Relaxed structures: Fm-3m Al(100) on I4/mmm Sm2O2Te(101)

14 cells of Al(100) on 4 of Sm2O2Te(101), with [012] along [13-1]; the film is strained by +0.6% and −4.8% in the plane and +2.5% along its normal. The learned potential PET-MAD placed the film on the substrate, for up to three pairs of terminations. DFT then relaxed up to 6 Å on each side of the interface, with the rest of the substrate held and the rest of the film rigid, and the same atoms of each slab alone.

The interface (Al84O40Sm40Te20), relaxed in r2SCAN+rVV10:
184
Lattice="-5.9871 6.6445 0 -9.9785 -6.6445 0 0 0 43.2" pbc="T T F"
Sm -9.977 -6.23 6.602
O -7.982 -5.298 6.621
Sm -11.973 0.414 6.602
Sm -7.982 0.414 6.602
Sm -3.99 0.414 6.602
O -9.978 1.346 6.621
O -5.987 1.346 6.621
O -1.995 1.346 6.621
Te -13.975 -1.943 7.533
Te -9.983 -1.943 7.533
Te -5.992 -1.943 7.533
Te -7.987 4.701 7.533
O -9.978 -5.495 8.559
O -11.974 1.149 8.559
O -7.983 1.149 8.559
O -3.991 1.149 8.559
Sm -7.983 -4.475 8.733
Sm -9.979 2.169 8.733
Sm -5.987 2.169 8.733
Sm -1.996 2.169 8.733
Sm -11.975 -0.506 10.074
Sm -7.983 -0.506 10.074
Sm -3.992 -0.506 10.074
Sm -5.987 6.138 10.074
O -13.97 0.574 10.342
O -9.978 0.574 10.342
O -5.987 0.574 10.342
O -1.995 0.574 10.342
Te -9.978 -3.048 11.226
Te -5.987 -3.048 11.226
Te -7.983 3.596 11.226
Te -3.991 3.596 11.226
O -11.974 -0.025 12.178
O -7.983 -0.025 12.178
O -3.991 -0.025 12.178
O -5.987 6.619 12.178
Sm -13.97 1.059 12.52
Sm -9.978 1.059 12.52
Sm -5.987 1.059 12.52
Sm -1.996 1.059 12.52
Sm -11.974 -1.709 13.74
Sm -7.983 -1.709 13.74
Sm -3.991 -1.709 13.74
Sm -5.987 4.936 13.74
O -13.97 -0.625 14.082
O -9.978 -0.625 14.082
O -5.987 -0.625 14.082
O -1.996 -0.625 14.082
Te -9.978 -4.247 15.033
Te -11.974 2.398 15.033
Te -7.983 2.398 15.033
Te -3.991 2.398 15.033
O -11.974 -1.224 15.985
O -7.983 -1.224 15.985
O -3.991 -1.224 15.985
O -5.987 5.42 15.985
Sm -13.97 -0.14 16.327
Sm -9.978 -0.14 16.327
Sm -5.987 -0.14 16.327
Sm -1.996 -0.14 16.327
Sm -11.974 -2.908 17.547
Sm -7.983 -2.908 17.547
Sm -9.979 3.737 17.547
Sm -5.987 3.737 17.547
O -13.97 -1.824 17.889
O -9.978 -1.824 17.889
O -5.987 -1.824 17.889
O -7.983 4.821 17.889
Te -9.978 -5.446 18.84
Te -11.974 1.199 18.84
Te -7.983 1.199 18.84
Te -3.991 1.199 18.84
O -11.997 -2.437 19.793
O -7.972 -2.402 19.802
O -3.967 -2.438 19.791
O -5.995 4.197 19.797
Sm -13.976 -1.307 20.103
Sm -10.005 -1.333 20.11
Sm -5.961 -1.317 20.095
Sm -1.981 -1.297 20.097
Sm -11.985 -4.087 21.437
Sm -7.979 -4.072 21.423
Sm -9.97 2.587 21.414
Sm -5.981 2.581 21.438
O -9.99 -2.999 21.648
O -5.942 -2.98 21.67
O -7.964 3.681 21.732
O -4.035 3.666 21.693
Te -9.951 -6.561 22.596
Te -11.926 0.091 22.617
Te -8.001 0.113 22.616
Te -4.044 0.075 22.598
O -7.988 -3.299 23.529
O -11.987 -3.329 23.564
O -9.949 3.266 23.74
Sm -7.954 4.609 23.749
Sm -9.996 -2.363 23.818
Sm -6.091 -2.259 23.786
Sm -13.841 -2.199 23.772
O -5.987 3.233 23.843
Al -8.169 0.451 25.345
Al -9.844 2.501 25.356
Al -6.046 2.548 25.517
Al -5.785 -0.246 26.436
Al -10.674 -0.341 26.571
Al -1.101 -0.019 26.59
Al -13.235 0.831 26.645
Al -3.57 1.427 26.6
Al -9.625 -4.29 26.671
Al -12.059 -2.828 26.698
Al -8.272 -1.868 26.724
Al -5.909 -3.295 26.82
Al -8.086 4.071 26.837
Al -4.717 5.031 26.794
Al -11.541 -4.795 28.645
Al -2.864 -0.525 28.632
Al -7.799 -3.894 28.713
Al -10.215 -2.42 28.689
Al -12.661 -1.004 28.695
Al -8.933 -0.048 28.68
Al -15.112 0.42 28.666
Al -11.335 1.349 28.664
Al -7.618 2.271 28.728
Al -3.985 3.266 28.728
Al -10.053 3.724 28.72
Al -6.501 -1.474 28.781
Al -5.228 0.907 28.771
Al -6.38 4.693 28.822
Al -9.664 -4.347 30.737
Al -12.066 -2.916 30.742
Al -8.395 -1.963 30.744
Al -10.782 -0.533 30.724
Al -0.978 -0.061 30.732
Al -13.21 0.898 30.73
Al -9.512 1.841 30.743
Al -5.947 -3.386 30.768
Al -14.478 -1.464 30.767
Al -4.638 -1.019 30.753
Al -7.095 0.404 30.776
Al -3.369 1.36 30.758
Al -5.798 2.784 30.766
Al -8.226 4.196 30.788
Al -11.502 -4.81 32.757
Al -7.796 -3.861 32.757
Al -10.22 -2.437 32.757
Al -6.513 -1.488 32.757
Al -12.643 -1.014 32.757
Al -2.807 -0.539 32.757
Al -8.937 -0.064 32.757
Al -15.066 0.41 32.757
Al -5.23 0.885 32.757
Al -11.36 1.359 32.757
Al -7.654 2.309 32.757
Al -3.947 3.258 32.757
Al -10.077 3.733 32.757
Al -6.371 4.682 32.757
Al -9.649 -4.335 34.809
Al -5.943 -3.386 34.809
Al -12.072 -2.912 34.809
Al -8.366 -1.962 34.809
Al -14.496 -1.488 34.809
Al -4.66 -1.013 34.809
Al -10.789 -0.538 34.809
Al -0.953 -0.064 34.809
Al -7.083 0.411 34.809
Al -13.213 0.885 34.809
Al -3.377 1.36 34.809
Al -9.506 1.835 34.809
Al -5.8 2.784 34.809
Al -8.223 4.208 34.809
Al -11.5 -4.811 36.873
Al -7.794 -3.861 36.873
Al -10.217 -2.437 36.873
Al -6.511 -1.488 36.873
Al -12.641 -1.014 36.873
Al -2.805 -0.539 36.873
Al -8.934 -0.064 36.873
Al -15.064 0.41 36.873
Al -5.228 0.885 36.873
Al -11.358 1.359 36.873
Al -7.651 2.309 36.873
Al -3.945 3.258 36.873
Al -10.075 3.733 36.873
Al -6.369 4.682 36.873

The strained slab of Fm-3m Al(100) alone (Al84), relaxed in r2SCAN+rVV10:
84
Lattice="-5.9871 6.6445 0 -9.9785 -6.6445 0 0 0 24" pbc="T T F"
Al -9.623 -4.382 6.993
Al -5.917 -3.433 6.993
Al -12.047 -2.958 6.993
Al -8.34 -2.009 6.993
Al -14.47 -1.534 6.993
Al -4.634 -1.06 6.993
Al -10.764 -0.585 6.993
Al -0.928 -0.111 6.993
Al -7.057 0.364 6.993
Al -13.187 0.839 6.993
Al -3.351 1.313 6.993
Al -9.481 1.788 6.993
Al -5.774 2.737 6.993
Al -8.198 4.161 6.993
Al -11.476 -4.857 9.005
Al -7.77 -3.908 9.005
Al -10.193 -2.484 9.005
Al -6.487 -1.534 9.005
Al -12.617 -1.06 9.005
Al -2.781 -0.585 9.005
Al -8.911 -0.111 9.005
Al -15.04 0.364 9.005
Al -5.204 0.839 9.005
Al -11.334 1.313 9.005
Al -7.627 2.262 9.005
Al -3.921 3.212 9.005
Al -10.051 3.686 9.005
Al -6.345 4.635 9.005
Al -9.623 -4.382 11.031
Al -5.917 -3.433 11.031
Al -12.047 -2.959 11.031
Al -8.34 -2.009 11.031
Al -14.47 -1.535 11.031
Al -4.634 -1.06 11.031
Al -10.764 -0.585 11.031
Al -0.928 -0.111 11.031
Al -7.058 0.364 11.031
Al -13.187 0.838 11.031
Al -3.351 1.313 11.031
Al -9.481 1.788 11.031
Al -5.774 2.737 11.031
Al -8.198 4.161 11.031
Al -11.477 -4.857 13.022
Al -7.77 -3.908 13.022
Al -10.194 -2.484 13.022
Al -6.487 -1.535 13.022
Al -12.617 -1.06 13.022
Al -2.781 -0.586 13.022
Al -8.911 -0.111 13.022
Al -15.04 0.364 13.022
Al -5.204 0.838 13.022
Al -11.334 1.313 13.022
Al -7.628 2.262 13.022
Al -3.922 3.211 13.022
Al -10.051 3.686 13.022
Al -6.345 4.635 13.022
Al -9.623 -4.382 15.074
Al -5.917 -3.433 15.074
Al -12.046 -2.958 15.074
Al -8.34 -2.009 15.074
Al -14.47 -1.534 15.074
Al -4.634 -1.06 15.074
Al -10.763 -0.585 15.074
Al -0.928 -0.111 15.074
Al -7.057 0.364 15.074
Al -13.187 0.839 15.074
Al -3.351 1.313 15.074
Al -9.481 1.788 15.074
Al -5.774 2.737 15.074
Al -8.198 4.161 15.074
Al -11.475 -4.857 17.138
Al -7.768 -3.908 17.138
Al -10.192 -2.484 17.138
Al -6.485 -1.535 17.138
Al -12.615 -1.06 17.138
Al -2.779 -0.586 17.138
Al -8.909 -0.111 17.138
Al -15.038 0.363 17.138
Al -5.202 0.838 17.138
Al -11.332 1.313 17.138
Al -7.626 2.262 17.138
Al -3.919 3.211 17.138
Al -10.049 3.686 17.138
Al -6.343 4.635 17.138
